Relaxed structures from a DFT study of Ti on Mo's site in free-standing monolayer 2H-MoTe2

They can include metastable forms and reference structures, such as a clean host or a free molecule. Learned potentials proposed many of the starting structures, and made any amorphous part.

A slab (Mo35Te72Ti, net moment 2 μB), relaxed in HSE06:
108
Lattice="21.0747 0 0 -10.5374 18.2512 0 0 0 20" pbc="T T F"
Te 3.523 2.033 8.196
Te 7.03 2.027 8.219
Te 10.536 2.029 8.212
Te 14.048 2.023 8.213
Te 17.573 2.03 8.245
Te 0.003 2.076 8.215
Te -1.76 5.112 8.175
Te 1.763 5.083 8.219
Te 5.27 5.074 8.219
Te 8.783 5.071 8.209
Te 12.295 5.068 8.219
Te 15.807 5.074 8.214
Te -3.513 8.118 8.218
Te 0.003 8.118 8.218
Te 3.514 8.119 8.203
Te 7.025 8.109 8.211
Te 10.537 8.114 8.219
Te 14.049 8.111 8.206
Te -5.264 11.15 8.218
Te 5.263 11.145 8.213
Te -1.754 11.155 8.206
Te 1.752 11.153 8.21
Te 8.776 11.154 8.212
Te 12.298 11.152 8.213
Te -6.989 14.171 8.174
Te -3.505 14.196 8.219
Te -0.002 14.192 8.211
Te 3.504 14.191 8.22
Te 6.984 14.167 8.172
Te 10.544 14.203 8.243
Te -8.738 17.217 8.213
Te -5.253 17.238 8.219
Te -1.748 17.235 8.203
Te 1.746 17.237 8.214
Te 5.225 17.216 8.174
Te 8.739 17.212 8.248
Ti 0.044 0.026 10.003
Mo 3.555 0.037 10.002
Mo 10.531 0.001 10
Mo 5.264 3.039 10.001
Mo 8.787 3.049 10.001
Mo 12.294 3.033 10.001
Mo 1.81 3.061 10.002
Mo 15.792 3.05 10.002
Mo -1.756 3.155 10.002
Mo -3.502 6.083 10.001
Mo -0.02 6.085 10.001
Mo 3.516 6.111 10.001
Mo 7.034 6.085 10.001
Mo 10.535 6.082 10.001
Mo 14.055 6.093 10.001
Mo -1.754 9.138 10.001
Mo 1.766 9.13 10
Mo 5.266 9.12 10
Mo 8.773 9.131 10
Mo 12.304 9.125 10.001
Mo 15.797 9.12 10.001
Mo -7.02 12.177 10.001
Mo -3.501 12.163 10.001
Mo -0.003 12.166 10
Mo 3.507 12.159 10
Mo 7.013 12.173 10
Mo 10.538 12.151 10.001
Mo 8.683 15.126 10
Mo -8.683 15.153 10.001
Mo -5.279 15.193 10.001
Mo -1.748 15.216 10
Mo 1.747 15.209 10
Mo 5.273 15.212 10
Mo -3.487 18.24 10.001
Mo 3.511 18.238 10
Mo 6.905 18.208 10.002
Te 3.523 2.034 11.807
Te 7.03 2.027 11.782
Te 10.535 2.029 11.789
Te 14.047 2.022 11.789
Te 17.573 2.029 11.76
Te 0.004 2.078 11.79
Te -1.759 5.114 11.828
Te 1.764 5.084 11.783
Te 5.27 5.074 11.782
Te 8.783 5.071 11.793
Te 12.295 5.068 11.783
Te 15.807 5.074 11.789
Te -3.513 8.118 11.784
Te 0.004 8.119 11.783
Te 3.514 8.12 11.797
Te 7.025 8.11 11.789
Te 10.537 8.114 11.783
Te 14.049 8.111 11.796
Te 5.263 11.145 11.786
Te -5.264 11.15 11.784
Te -1.753 11.155 11.795
Te 1.753 11.154 11.79
Te 8.775 11.155 11.788
Te 12.298 11.152 11.789
Te -6.989 14.171 11.828
Te -3.505 14.196 11.783
Te -0.002 14.192 11.79
Te 3.504 14.19 11.78
Te 6.984 14.167 11.827
Te 10.543 14.205 11.758
Te -8.738 17.216 11.79
Te -5.252 17.237 11.784
Te -1.748 17.235 11.798
Te 1.746 17.236 11.787
Te 5.224 17.216 11.828
Te 8.736 17.209 11.755

A slab (Mo35Te72Ti), relaxed in HSE06:
108
Lattice="21.0747 0 0 -10.5374 18.2512 0 0 0 20" pbc="T T F"
Te -8.784 17.239 8.147
Te 3.533 2.032 8.19
Te 7.037 2.032 8.213
Te 10.54 2.028 8.209
Te 14.059 2.021 8.21
Te 0.02 2.069 8.236
Te -1.754 5.116 8.163
Te 1.765 5.089 8.22
Te 5.272 5.074 8.221
Te 8.787 5.072 8.209
Te 12.302 5.065 8.223
Te 15.817 5.066 8.21
Te -3.514 8.116 8.225
Te 0.002 8.123 8.217
Te 3.514 8.124 8.202
Te 7.025 8.112 8.218
Te 10.539 8.106 8.209
Te 14.051 8.11 8.209
Te 5.259 11.146 8.202
Te 8.779 11.149 8.221
Te 12.296 11.141 8.213
Te -5.271 11.157 8.21
Te -1.762 11.163 8.208
Te 1.75 11.157 8.218
Te -7.047 14.2 8.224
Te -3.524 14.202 8.216
Te -0.01 14.196 8.208
Te 3.504 14.189 8.217
Te 7.013 14.178 8.221
Te 10.545 14.175 8.19
Te -1.76 17.237 8.209
Te 1.752 17.237 8.225
Te 5.23 17.213 8.164
Te 8.756 17.199 8.235
Te -5.284 17.254 8.224
Te 17.597 2.008 8.26
Mo 3.487 0.039 10
Mo 7.034 0.006 10
Mo 10.527 0.006 10
Mo 5.273 3.031 10
Mo 8.792 3.049 10
Mo 12.301 3.023 10.001
Mo 15.799 3.046 10
Mo 1.84 3.059 10
Mo -1.72 3.171 10
Mo -3.493 6.067 10
Mo -0.029 6.088 10
Mo 3.517 6.117 10
Mo 7.035 6.081 10.001
Mo 10.538 6.083 10.001
Mo 14.07 6.087 10.001
Mo -1.753 9.143 10
Mo 1.765 9.127 10.001
Mo 5.26 9.131 10.001
Mo 8.788 9.118 10.001
Mo 12.293 9.112 10.001
Mo 15.795 9.131 10.001
Mo 6.998 12.147 10.001
Mo -3.517 12.169 10
Mo -0.012 12.174 10.001
Mo 3.516 12.16 10.001
Mo 10.549 12.169 10.001
Mo 14.049 12.156 10
Mo 8.809 15.129 10
Mo -5.283 15.217 10
Mo -1.76 15.213 10
Mo 1.744 15.198 10.001
Mo 5.25 15.233 10.001
Mo 12.247 15.212 10
Ti -10.447 18.199 10
Mo 3.538 18.244 10
Mo 6.932 18.156 10
Te 17.597 2.009 11.741
Te 3.533 2.032 11.81
Te 7.037 2.031 11.788
Te 10.54 2.028 11.792
Te 14.059 2.021 11.791
Te 0.02 2.069 11.764
Te -1.754 5.116 11.837
Te 1.765 5.089 11.781
Te 5.271 5.073 11.78
Te 8.787 5.071 11.792
Te 12.303 5.065 11.778
Te 15.817 5.065 11.791
Te -3.514 8.116 11.776
Te 0.002 8.122 11.784
Te 3.514 8.123 11.8
Te 7.025 8.111 11.784
Te 10.539 8.106 11.793
Te 14.051 8.11 11.792
Te 5.259 11.146 11.8
Te 8.779 11.149 11.781
Te 12.297 11.142 11.788
Te -5.271 11.157 11.791
Te -1.762 11.163 11.793
Te 1.75 11.157 11.784
Te -7.047 14.2 11.776
Te -3.524 14.202 11.784
Te -0.011 14.197 11.793
Te 3.504 14.189 11.785
Te 7.013 14.179 11.781
Te 10.545 14.176 11.811
Te -1.76 17.237 11.791
Te 1.752 17.237 11.776
Te 5.23 17.213 11.837
Te 8.756 17.2 11.765
Te -5.284 17.254 11.776
Te -8.784 17.239 11.853

A slab (Mo35Te72Ti), relaxed in HSE06:
108
Lattice="21.0747 0 0 -10.5374 18.2512 0 0 0 20" pbc="T T F"
Te 3.522 2.033 8.197
Te 7.028 2.027 8.221
Te 10.535 2.029 8.212
Te 14.049 2.023 8.215
Te 17.572 2.031 8.243
Te 0.002 2.073 8.216
Te -1.76 5.112 8.178
Te 1.762 5.081 8.221
Te 5.269 5.073 8.22
Te 8.783 5.071 8.21
Te 12.295 5.068 8.219
Te 15.807 5.076 8.213
Te -3.512 8.119 8.218
Te 0.004 8.119 8.218
Te 3.514 8.119 8.205
Te 7.025 8.109 8.212
Te 10.536 8.113 8.219
Te 14.049 8.111 8.207
Te 5.264 11.145 8.213
Te -5.263 11.151 8.218
Te -1.752 11.156 8.207
Te 1.754 11.154 8.211
Te 8.776 11.155 8.215
Te 12.299 11.151 8.213
Te -6.99 14.171 8.177
Te -3.504 14.196 8.219
Te -0.001 14.193 8.211
Te 3.508 14.193 8.224
Te 6.985 14.169 8.169
Te 10.545 14.203 8.243
Te -8.741 17.215 8.216
Te -5.255 17.237 8.221
Te -1.749 17.235 8.205
Te 1.747 17.238 8.213
Te 5.227 17.217 8.17
Te 8.74 17.213 8.247
Ti 0.04 0.021 10.004
Mo 3.551 0.037 10.003
Mo 10.533 0.002 10.001
Mo 5.263 3.039 10.002
Mo 8.786 3.049 10.001
Mo 12.293 3.033 10.001
Mo 1.808 3.056 10.003
Mo 15.794 3.054 10.001
Mo -1.755 3.15 10.002
Mo -3.504 6.085 10.001
Mo -0.021 6.087 10.001
Mo 3.515 6.11 10.001
Mo 7.033 6.085 10.001
Mo 10.535 6.082 10.001
Mo 14.054 6.092 10.001
Mo -1.753 9.138 10.001
Mo 1.766 9.131 10.001
Mo 5.268 9.12 10.001
Mo 8.772 9.13 10.001
Mo 12.303 9.125 10.001
Mo 15.798 9.121 10.001
Mo -7.02 12.175 10.002
Mo -3.5 12.164 10.001
Mo -0.001 12.167 10.001
Mo 3.509 12.158 10.001
Mo 7.011 12.177 10
Mo 10.541 12.151 10.001
Mo 8.682 15.119 10
Mo -8.685 15.154 10.003
Mo -5.277 15.191 10.002
Mo -1.747 15.216 10.001
Mo 1.747 15.212 10.001
Mo 5.282 15.217 10
Mo -3.488 18.241 10.002
Mo 3.514 18.235 10.001
Mo 6.898 18.212 10.001
Te 3.522 2.034 11.809
Te 7.029 2.027 11.783
Te 10.535 2.029 11.79
Te 14.048 2.022 11.787
Te 17.572 2.03 11.76
Te 0.002 2.074 11.79
Te -1.76 5.113 11.826
Te 1.762 5.082 11.783
Te 5.269 5.074 11.783
Te 8.783 5.071 11.793
Te 12.294 5.068 11.784
Te 15.806 5.076 11.79
Te -3.512 8.119 11.784
Te 0.004 8.119 11.784
Te 3.514 8.119 11.797
Te 7.024 8.109 11.791
Te 10.536 8.113 11.783
Te 14.049 8.111 11.795
Te 5.264 11.145 11.788
Te -5.263 11.15 11.784
Te -1.751 11.156 11.795
Te 1.754 11.154 11.791
Te 8.775 11.155 11.787
Te 12.299 11.151 11.79
Te -6.99 14.17 11.827
Te -3.504 14.195 11.784
Te 0 14.193 11.791
Te 3.508 14.193 11.777
Te 6.986 14.169 11.831
Te 10.543 14.203 11.76
Te -8.74 17.214 11.792
Te -5.254 17.237 11.784
Te -1.748 17.235 11.798
Te 1.747 17.237 11.788
Te 5.227 17.216 11.831
Te 8.739 17.212 11.756

A slab (Mo35Te72Ti, charge +2, net moment 2 μB), relaxed in HSE06:
108
Lattice="21.0747 0 0 -10.5374 18.2512 0 0 0 20" pbc="T T F"
Te 3.516 2.032 8.231
Te 7.033 2.027 8.215
Te 10.539 2.031 8.2
Te 14.047 2.027 8.212
Te 17.565 2.027 8.224
Te -0.001 2.088 8.232
Te -1.76 5.116 8.175
Te 1.765 5.113 8.17
Te 5.268 5.077 8.205
Te 8.781 5.072 8.213
Te 12.296 5.07 8.214
Te 15.807 5.076 8.213
Te -3.515 8.119 8.208
Te -0.001 8.117 8.218
Te 3.517 8.118 8.212
Te 7.029 8.11 8.205
Te 10.536 8.113 8.213
Te 14.049 8.112 8.2
Te -5.266 11.146 8.21
Te 5.263 11.145 8.211
Te 12.3 11.149 8.215
Te -1.753 11.156 8.205
Te 1.754 11.154 8.204
Te 8.773 11.151 8.204
Te -6.99 14.171 8.169
Te -3.508 14.194 8.224
Te -0.001 14.191 8.204
Te 3.505 14.193 8.219
Te 6.987 14.165 8.168
Te 10.534 14.188 8.231
Te -8.728 17.204 8.231
Te -5.23 17.222 8.171
Te -1.747 17.241 8.21
Te 1.748 17.237 8.207
Te 5.225 17.218 8.173
Te 8.724 17.204 8.232
Mo 10.542 0.013 10.001
Mo 8.795 3.04 10.001
Mo 12.287 3.035 10.001
Mo 15.804 3.043 10
Mo 5.283 3.06 10.001
Mo -1.789 3.156 10.001
Mo 1.781 3.16 10.001
Mo -3.502 6.093 10.001
Mo 0.006 6.07 10
Mo 3.506 6.085 10
Mo 7.017 6.087 10.001
Mo 10.539 6.084 10.001
Mo 14.054 6.097 10.001
Mo -1.764 9.136 10.001
Mo 1.758 9.134 10
Mo 5.28 9.119 10
Mo 8.775 9.132 10.001
Mo 12.304 9.116 10.001
Mo 15.799 9.117 10.001
Mo 10.53 12.145 10.001
Mo -7.011 12.182 10.001
Mo -3.509 12.153 10.001
Mo 0.003 12.166 10.001
Mo 3.505 12.161 10
Mo 7.017 12.172 10
Mo -8.697 15.121 10.001
Mo 8.689 15.125 10
Mo -5.286 15.22 10.001
Mo -1.741 15.216 10.001
Mo 1.742 15.213 10
Mo 5.282 15.213 9.999
Ti -10.535 18.246 9.999
Mo -6.91 18.22 10.001
Mo -3.517 18.235 10.001
Mo 3.509 18.242 10
Mo 6.907 18.222 10
Te 3.515 2.032 11.771
Te 7.033 2.027 11.787
Te 10.539 2.03 11.802
Te 14.047 2.026 11.789
Te 17.566 2.026 11.778
Te -0.001 2.087 11.768
Te -1.76 5.117 11.826
Te 1.764 5.114 11.83
Te 5.267 5.077 11.797
Te 8.781 5.072 11.789
Te 12.296 5.07 11.788
Te 15.808 5.075 11.788
Te -3.515 8.119 11.793
Te -0.001 8.117 11.782
Te 3.517 8.118 11.789
Te 7.028 8.11 11.797
Te 10.536 8.113 11.789
Te 14.05 8.112 11.802
Te -5.266 11.146 11.791
Te 5.263 11.146 11.789
Te 12.3 11.149 11.787
Te -1.752 11.156 11.796
Te 1.755 11.154 11.797
Te 8.773 11.152 11.797
Te -6.99 14.17 11.832
Te -3.507 14.193 11.777
Te 0 14.191 11.796
Te 3.506 14.194 11.781
Te 6.988 14.165 11.829
Te 10.533 14.19 11.769
Te -8.729 17.204 11.77
Te -5.229 17.221 11.831
Te -1.747 17.24 11.791
Te 1.749 17.237 11.793
Te 5.224 17.218 11.826
Te 8.724 17.203 11.768

A slab (Mo35Te72Ti, charge -1, net moment 1 μB), relaxed in r2SCAN+rVV10:
108
Lattice="21.2375 0 0 -10.6187 18.3922 0 0 0 20" pbc="T T F"
Te 3.545 2.041 8.201
Te 7.083 2.04 8.21
Te 10.62 2.041 8.206
Te 14.164 2.036 8.207
Te 17.724 2.029 8.244
Te 0.009 2.077 8.216
Te 1.776 5.128 8.203
Te 5.307 5.111 8.213
Te 8.85 5.109 8.208
Te 12.394 5.106 8.216
Te 15.938 5.108 8.206
Te -1.766 5.151 8.167
Te -3.538 8.181 8.213
Te 0.005 8.184 8.211
Te 3.542 8.185 8.201
Te 7.079 8.176 8.212
Te 10.62 8.174 8.209
Te 14.161 8.175 8.206
Te -5.303 11.239 8.204
Te -1.767 11.244 8.204
Te 1.768 11.242 8.209
Te 5.303 11.235 8.202
Te 8.847 11.242 8.214
Te 12.393 11.239 8.212
Te -7.074 14.299 8.206
Te -3.536 14.303 8.21
Te -0.001 14.302 8.205
Te 3.535 14.297 8.212
Te 7.066 14.292 8.206
Te 10.624 14.302 8.202
Te 5.275 17.347 8.169
Te 8.825 17.348 8.217
Te -8.827 17.358 8.18
Te -5.301 17.369 8.205
Te -1.766 17.365 8.204
Te 1.766 17.366 8.214
Mo 3.569 0.008 9.999
Mo 10.615 -0.001 10.002
Mo 1.816 3.105 9.998
Mo 5.312 3.061 10
Mo 8.856 3.066 10.002
Mo 12.392 3.053 10.002
Mo 15.922 3.069 10
Mo -1.754 3.18 9.998
Mo -3.524 6.13 10
Mo -0.014 6.137 10
Mo 7.082 6.131 10.002
Mo 10.619 6.131 10.002
Mo 14.172 6.134 10.002
Mo 3.538 6.157 10.001
Mo -5.311 9.2 10.002
Mo -1.765 9.208 10.002
Mo 1.778 9.202 10.003
Mo 5.303 9.2 10.003
Mo 8.851 9.195 10.003
Mo 12.392 9.19 10.002
Mo -7.064 12.254 10.001
Mo -3.533 12.257 10.002
Mo -0.003 12.263 10.003
Mo 3.539 12.253 10.004
Mo 7.057 12.251 10.003
Mo 10.624 12.263 10.002
Mo -5.304 15.324 10
Mo -1.762 15.324 10.002
Mo 1.762 15.317 10.003
Mo 5.297 15.337 10.002
Mo 8.84 15.27 10
Mo 12.396 15.298 9.999
Mo 6.989 18.323 9.999
Ti -10.575 18.368 9.998
Mo -3.525 18.383 10.001
Mo 3.548 18.38 10.001
Te 3.544 2.041 11.797
Te 7.082 2.04 11.791
Te 10.62 2.041 11.797
Te 14.165 2.037 11.795
Te 17.725 2.029 11.754
Te 0.009 2.077 11.78
Te -1.766 5.149 11.832
Te 1.775 5.127 11.796
Te 5.306 5.11 11.789
Te 8.85 5.108 11.796
Te 12.395 5.106 11.788
Te 15.938 5.107 11.795
Te -3.538 8.18 11.79
Te 0.004 8.182 11.792
Te 3.541 8.183 11.804
Te 7.079 8.175 11.794
Te 10.62 8.174 11.797
Te 14.162 8.174 11.797
Te -5.303 11.24 11.799
Te -1.768 11.243 11.801
Te 1.767 11.241 11.797
Te 5.303 11.235 11.805
Te 8.847 11.243 11.791
Te 12.394 11.239 11.792
Te -7.075 14.3 11.795
Te -3.537 14.304 11.793
Te -0.002 14.302 11.801
Te 3.535 14.298 11.794
Te 7.068 14.294 11.797
Te 10.624 14.304 11.799
Te 5.276 17.349 11.833
Te 8.826 17.348 11.781
Te -8.828 17.359 11.816
Te -5.302 17.37 11.795
Te -1.767 17.366 11.799
Te 1.766 17.367 11.791

A slab (Mo35Te72Ti, charge -1, net moment 1 μB), relaxed in HSE06:
108
Lattice="21.0747 0 0 -10.5374 18.2512 0 0 0 20" pbc="T T F"
Te 3.518 2.024 8.209
Te 7.028 2.025 8.217
Te 10.537 2.027 8.21
Te 14.053 2.021 8.212
Te 0.006 2.066 8.23
Te -1.756 5.116 8.171
Te 1.76 5.088 8.212
Te 5.265 5.072 8.219
Te 8.781 5.07 8.212
Te 12.298 5.068 8.221
Te 15.814 5.071 8.213
Te -3.513 8.119 8.219
Te 0.003 8.121 8.216
Te 3.513 8.121 8.204
Te 7.023 8.113 8.215
Te 10.537 8.112 8.212
Te 14.051 8.113 8.21
Te 5.26 11.148 8.203
Te -5.263 11.154 8.209
Te -1.756 11.158 8.208
Te 1.752 11.156 8.212
Te 8.777 11.156 8.218
Te 12.298 11.152 8.216
Te -7.019 14.189 8.21
Te -3.511 14.195 8.215
Te -0.003 14.193 8.207
Te 3.506 14.188 8.216
Te 7.01 14.183 8.21
Te 10.544 14.192 8.208
Te -8.756 17.224 8.191
Te -5.26 17.236 8.211
Te -1.754 17.233 8.208
Te 1.749 17.234 8.218
Te 5.229 17.214 8.169
Te 8.752 17.214 8.23
Te 17.584 2.016 8.258
Mo 3.549 0.01 10.001
Mo 10.531 0.002 9.999
Mo 5.27 3.039 10
Mo 8.788 3.044 9.999
Mo 12.295 3.029 9.999
Mo 1.806 3.081 10.001
Mo 15.792 3.05 10.001
Mo -1.745 3.17 10.002
Mo -3.499 6.085 10
Mo -0.018 6.091 10
Mo 3.51 6.112 9.999
Mo 7.027 6.084 9.999
Mo 10.535 6.085 9.999
Mo 14.062 6.09 10
Mo -5.273 9.131 9.999
Mo -1.753 9.139 9.999
Mo 1.763 9.131 9.999
Mo 5.261 9.13 9.998
Mo 8.782 9.124 9.999
Mo 12.296 9.119 9.999
Mo -7.01 12.16 9.999
Mo -3.507 12.163 9.999
Mo -0.005 12.17 9.999
Mo 3.511 12.159 9.998
Mo 6.999 12.156 9.998
Mo 10.542 12.168 9.999
Mo 8.771 15.145 9.999
Mo -5.265 15.207 10
Mo -1.749 15.208 9.999
Mo 1.746 15.2 9.999
Mo 5.253 15.222 9.999
Mo 12.304 15.173 10
Ti -10.492 18.226 10.002
Mo -3.498 18.242 10
Mo 3.518 18.239 9.999
Mo 6.918 18.178 10.001
Te 17.584 2.016 11.744
Te 3.519 2.025 11.791
Te 7.028 2.025 11.782
Te 10.537 2.026 11.788
Te 14.052 2.021 11.787
Te 0.006 2.067 11.773
Te -1.755 5.117 11.831
Te 1.76 5.09 11.788
Te 5.265 5.073 11.78
Te 8.781 5.07 11.786
Te 12.298 5.068 11.778
Te 15.813 5.071 11.788
Te -3.512 8.12 11.78
Te 0.003 8.122 11.782
Te 3.513 8.122 11.793
Te 7.023 8.113 11.782
Te 10.537 8.112 11.786
Te 14.051 8.114 11.789
Te 5.26 11.148 11.793
Te -5.263 11.154 11.79
Te -1.755 11.158 11.79
Te 1.752 11.156 11.785
Te 8.777 11.156 11.779
Te 12.298 11.153 11.782
Te -7.019 14.189 11.789
Te -3.51 14.195 11.783
Te -0.003 14.192 11.79
Te 3.506 14.188 11.781
Te 7.01 14.182 11.787
Te 10.543 14.193 11.789
Te -8.756 17.223 11.811
Te -5.259 17.236 11.789
Te -1.753 17.233 11.79
Te 1.749 17.233 11.78
Te 5.228 17.213 11.83
Te 8.75 17.211 11.771

A slab (Mo35Te72Ti, charge -2), relaxed in r2SCAN+rVV10:
108
Lattice="21.2375 0 0 -10.6187 18.3922 0 0 0 20" pbc="T T F"
Te 3.533 2.038 8.213
Te 7.078 2.037 8.211
Te 10.619 2.038 8.21
Te 14.161 2.033 8.21
Te 17.709 2.033 8.211
Te 0.003 2.068 8.199
Te -1.768 5.127 8.188
Te 1.772 5.13 8.192
Te 5.303 5.112 8.212
Te 8.846 5.109 8.212
Te 12.391 5.107 8.208
Te 15.936 5.108 8.204
Te -3.536 8.184 8.2
Te 0.001 8.184 8.208
Te 3.537 8.186 8.208
Te 7.074 8.181 8.214
Te 10.617 8.181 8.212
Te 14.161 8.178 8.205
Te -5.302 11.241 8.204
Te -1.766 11.243 8.207
Te 1.765 11.243 8.212
Te 5.298 11.241 8.215
Te 8.841 11.249 8.218
Te 12.39 11.249 8.213
Te -7.062 14.296 8.197
Te -3.532 14.301 8.212
Te -0.001 14.3 8.213
Te 3.529 14.299 8.219
Te 7.058 14.294 8.204
Te 10.616 14.318 8.221
Te -8.824 17.356 8.204
Te -5.29 17.36 8.197
Te -1.764 17.363 8.209
Te 1.763 17.36 8.21
Te 5.29 17.356 8.2
Te 8.825 17.354 8.206
Ti 0.002 -0.001 9.995
Mo -1.786 3.119 9.991
Mo 1.789 3.121 9.993
Mo 5.311 3.066 9.998
Mo 8.851 3.062 10.001
Mo 12.389 3.061 9.999
Mo 15.929 3.064 9.994
Mo -3.531 6.15 9.992
Mo 0 6.143 9.995
Mo 7.077 6.136 10.003
Mo 10.62 6.133 10
Mo 14.163 6.134 9.995
Mo 3.532 6.152 10
Mo -5.303 9.2 9.997
Mo -1.77 9.206 9.999
Mo 1.769 9.206 10.005
Mo 5.302 9.201 10.008
Mo 8.845 9.2 10.006
Mo 12.393 9.199 10
Mo -7.06 12.259 10.001
Mo -3.532 12.256 10.002
Mo -0.003 12.261 10.008
Mo 3.527 12.257 10.012
Mo 7.056 12.259 10.01
Mo 10.617 12.263 10.004
Mo -8.809 15.286 10
Mo -5.297 15.32 10.001
Mo -1.763 15.322 10.006
Mo 1.759 15.321 10.01
Mo 5.295 15.319 10.009
Mo 8.807 15.285 10.004
Mo -7.022 18.38 9.997
Mo -3.525 18.378 10.002
Mo 0 18.385 10.004
Mo 3.525 18.375 10.003
Mo 7.023 18.378 9.998
Te 3.528 2.038 11.778
Te 7.075 2.039 11.79
Te 10.62 2.041 11.793
Te 14.165 2.038 11.787
Te 17.712 2.038 11.776
Te 0.001 2.071 11.784
Te -1.769 5.125 11.795
Te 1.768 5.126 11.799
Te 5.301 5.109 11.789
Te 8.848 5.109 11.791
Te 12.395 5.108 11.787
Te 15.939 5.108 11.781
Te -3.537 8.179 11.792
Te -0.003 8.177 11.791
Te 3.534 8.18 11.801
Te 7.076 8.177 11.797
Te 10.621 8.179 11.792
Te 14.163 8.175 11.788
Te -5.303 11.237 11.795
Te -1.77 11.238 11.8
Te 1.762 11.239 11.805
Te 5.299 11.239 11.806
Te 8.845 11.248 11.796
Te 12.393 11.247 11.79
Te -7.063 14.297 11.804
Te -3.536 14.3 11.795
Te -0.004 14.3 11.804
Te 3.53 14.302 11.803
Te 7.062 14.299 11.812
Te 10.619 14.321 11.784
Te -8.824 17.359 11.79
Te -5.294 17.362 11.803
Te -1.766 17.366 11.801
Te 1.764 17.366 11.802
Te 5.294 17.363 11.806
Te 8.827 17.36 11.792

A slab (Mo35Te72Ti, charge -2), relaxed in HSE06:
108
Lattice="21.0747 0 0 -10.5374 18.2512 0 0 0 20" pbc="T T F"
Te 3.505 2.023 8.225
Te 7.023 2.021 8.219
Te 10.538 2.024 8.216
Te 14.053 2.021 8.219
Te 17.571 2.024 8.225
Te 0.001 2.058 8.218
Te -1.756 5.089 8.204
Te 1.757 5.089 8.204
Te 5.262 5.071 8.219
Te 8.779 5.068 8.218
Te 12.297 5.069 8.218
Te 15.814 5.071 8.22
Te -3.509 8.12 8.212
Te 0 8.119 8.216
Te 3.51 8.12 8.211
Te 7.022 8.114 8.216
Te 10.538 8.115 8.218
Te 14.054 8.114 8.216
Te -5.259 11.152 8.212
Te -1.752 11.156 8.211
Te 1.753 11.156 8.211
Te 5.26 11.152 8.211
Te 8.777 11.16 8.219
Te 12.299 11.16 8.219
Te -7.007 14.186 8.204
Te -3.505 14.192 8.216
Te 0 14.192 8.211
Te 3.506 14.192 8.215
Te 7.008 14.186 8.203
Te 10.538 14.206 8.225
Te -8.755 17.223 8.216
Te -5.251 17.228 8.205
Te -1.75 17.231 8.211
Te 1.751 17.231 8.211
Te 5.252 17.228 8.204
Te 8.756 17.223 8.216
Ti 0.001 -0.001 10
Mo 5.27 3.042 10
Mo 8.783 3.039 10.001
Mo 12.293 3.039 10.001
Mo 15.805 3.043 10.001
Mo -1.78 3.098 10.001
Mo 1.781 3.099 10
Mo -3.505 6.105 10.001
Mo 0.001 6.097 10
Mo 3.506 6.105 10
Mo 7.023 6.087 10
Mo 10.538 6.084 10
Mo 14.053 6.087 10.001
Mo -5.262 9.129 10.001
Mo -1.756 9.136 10
Mo 1.757 9.136 10
Mo 5.263 9.129 10
Mo 8.778 9.127 10
Mo 12.298 9.127 10
Mo -7.003 12.163 10
Mo -3.503 12.162 10
Mo 0.001 12.168 10
Mo 3.504 12.163 10
Mo 7.004 12.163 10
Mo 10.538 12.167 10
Mo -8.742 15.162 10
Mo -5.257 15.202 10
Mo -1.747 15.205 10
Mo 1.748 15.205 10
Mo 5.258 15.203 10
Mo 8.743 15.162 10
Mo -6.964 18.243 10.001
Mo -3.497 18.235 10.001
Mo 0.001 18.244 10
Mo 3.498 18.235 10
Mo 6.965 18.244 10
Te 3.504 2.023 11.776
Te 7.023 2.021 11.782
Te 10.538 2.024 11.785
Te 14.053 2.021 11.782
Te 17.572 2.023 11.776
Te 0.001 2.058 11.784
Te -1.756 5.089 11.797
Te 1.757 5.09 11.796
Te 5.261 5.071 11.781
Te 8.779 5.069 11.783
Te 12.297 5.069 11.783
Te 15.814 5.071 11.782
Te -3.508 8.12 11.79
Te 0.001 8.119 11.784
Te 3.51 8.12 11.789
Te 7.022 8.114 11.784
Te 10.538 8.115 11.783
Te 14.054 8.114 11.785
Te -5.259 11.153 11.789
Te -1.752 11.156 11.789
Te 1.753 11.156 11.789
Te 5.26 11.152 11.788
Te 8.777 11.16 11.781
Te 12.299 11.16 11.782
Te -7.007 14.186 11.797
Te -3.505 14.192 11.784
Te 0.001 14.192 11.789
Te 3.507 14.192 11.784
Te 7.008 14.186 11.796
Te 10.537 14.207 11.774
Te -8.754 17.222 11.786
Te -5.251 17.228 11.796
Te -1.75 17.231 11.789
Te 1.751 17.23 11.789
Te 5.252 17.228 11.796
Te 8.755 17.222 11.785
